Relaxed crystal structures

U4Nb4C7 (R3m), no spin, relaxed in r2SCAN:
{"group": "R3m", "cell": {"a": 6.421, "c": 17.026}, "sites": [["U", "3a", 0, 0, 0], ["U", "9b", 0.4974, 0.5026, -0.0002], ["Nb", "3a", 0, 0, 0.5004], ["Nb", "9b", 0.4928, 0.5072, 0.4968], ["C", "9b", 0.4999, 0.5001, 0.2415], ["C", "3a", 0, 0, 0.7569], ["C", "9b", 0.4989, 0.5011, 0.7579]]}

UHfNb2C4 (R3m), relaxed in r2SCAN:
{"group": "R3m", "cell": {"a": 3.244, "c": 32.75}, "sites": [["U", "3a", 0, 0, 0], ["Hf", "3a", 0, 0, 0.2442], ["Nb", "3a", 0, 0, 0.4976], ["Nb", "3a", 0, 0, 0.7538], ["C", "3a", 0, 0, 0.1258], ["C", "3a", 0, 0, 0.3816], ["C", "3a", 0, 0, 0.619], ["C", "3a", 0, 0, 0.8699]]}

LuNbC2 (R-3m), relaxed in r2SCAN:
{"group": "R-3m", "cell": {"a": 3.261, "c": 16.309}, "sites": [["Lu", "3a", 0, 0, 0], ["Nb", "3b", 0, 0, 0.5], ["C", "6c", 0, 0, 0.2427]]}

Ti2Ta2NbC5 (R3m), relaxed in r2SCAN:
{"group": "R3m", "cell": {"a": 3.126, "c": 38.201}, "sites": [["Ti", "3a", 0, 0, 0], ["Ti", "3a", 0, 0, 0.3974], ["Ta", "3a", 0, 0, 0.1986], ["Ta", "3a", 0, 0, 0.6002], ["Nb", "3a", 0, 0, 0.7972], ["C", "3a", 0, 0, 0.0968], ["C", "3a", 0, 0, 0.3], ["C", "3a", 0, 0, 0.4985], ["C", "3a", 0, 0, 0.6985], ["C", "3a", 0, 0, 0.8994]]}
